Relaxed structures from a DFT study of Pt on Ni's site in NiSi2 (Fm-3m)

They can include metastable forms and reference structures, such as a clean host or a free molecule. Learned potentials proposed many of the starting structures, and made any amorphous part.

A periodic cell (Ni31PtSi64), relaxed in PBEsol:
96
Lattice="0 0 10.7796 10.7796 0 0 0 10.7796 0" pbc="T T T"
Ni 2.669 2.72 0
Ni 8.113 2.72 0
Ni 0.002 5.388 0
Ni 5.391 5.389 0
Ni 2.67 8.056 0
Ni 8.113 8.056 0
Ni 0.001 10.778 0
Pt 5.392 10.778 0
Si 1.342 1.349 1.351
Si 9.441 1.349 1.351
Si 3.973 1.417 1.418
Si 6.81 1.417 1.418
Si 4.04 4.048 1.35
Si 6.742 4.049 1.351
Si 1.336 4.054 1.352
Si 9.447 4.054 1.352
Si 1.336 6.723 1.353
Si 4.04 6.729 1.351
Si 6.742 6.728 1.351
Si 9.447 6.722 1.352
Si 1.342 9.428 1.351
Si 3.973 9.36 1.418
Si 6.81 9.36 1.418
Si 9.44 9.428 1.351
Ni 0.001 2.696 2.697
Ni 5.391 2.721 2.721
Ni 2.694 5.388 2.698
Ni 8.089 5.388 2.697
Ni 0.001 8.082 2.697
Ni 5.391 8.057 2.722
Ni 2.67 10.778 2.722
Ni 8.113 10.778 2.722
Si 4.041 1.35 4.049
Si 6.742 1.35 4.049
Si 1.347 4.043 4.045
Si 9.436 4.043 4.045
Si 1.347 6.734 4.044
Si 9.436 6.734 4.044
Si 4.04 9.427 4.05
Si 6.742 9.427 4.05
Si 1.336 1.351 4.055
Si 9.447 1.351 4.056
Si 4.039 4.054 4.056
Si 6.744 4.054 4.055
Si 4.039 6.722 4.056
Si 6.744 6.723 4.055
Si 1.336 9.426 4.055
Si 9.447 9.426 4.056
Ni 5.391 -0.001 5.39
Ni 2.694 2.696 5.39
Ni 8.088 2.695 5.39
Ni 0.001 5.389 5.39
Ni 5.392 5.388 5.39
Ni 2.694 8.08 5.39
Ni 8.088 8.081 5.39
Ni 0.002 10.778 5.39
Si 4.04 1.349 6.73
Si 6.742 1.349 6.73
Si 1.336 1.351 6.724
Si 9.447 1.351 6.724
Si 1.347 4.043 6.735
Si 9.436 4.043 6.735
Si 4.039 4.054 6.724
Si 6.744 4.054 6.724
Si 1.347 6.734 6.735
Si 4.039 6.722 6.724
Si 6.744 6.723 6.724
Si 9.436 6.734 6.735
Si 1.336 9.426 6.724
Si 4.04 9.428 6.73
Si 6.742 9.428 6.73
Si 9.447 9.426 6.724
Ni 0.002 2.696 8.082
Ni 5.391 2.72 8.058
Ni 2.695 5.388 8.083
Ni 8.089 5.388 8.083
Ni 0.002 8.081 8.082
Ni 5.391 8.057 8.057
Ni 2.67 10.778 8.058
Ni 8.113 10.778 8.058
Si 1.342 1.349 9.429
Si 9.441 1.35 9.429
Si 3.973 1.417 9.362
Si 6.81 1.417 9.361
Si 4.04 4.048 9.429
Si 6.742 4.048 9.429
Si 1.336 4.054 9.427
Si 9.447 4.054 9.428
Si 1.336 6.723 9.427
Si 4.041 6.729 9.429
Si 6.742 6.729 9.428
Si 9.447 6.723 9.427
Si 1.342 9.427 9.429
Si 3.973 9.36 9.362
Si 6.809 9.36 9.362
Si 9.441 9.427 9.429
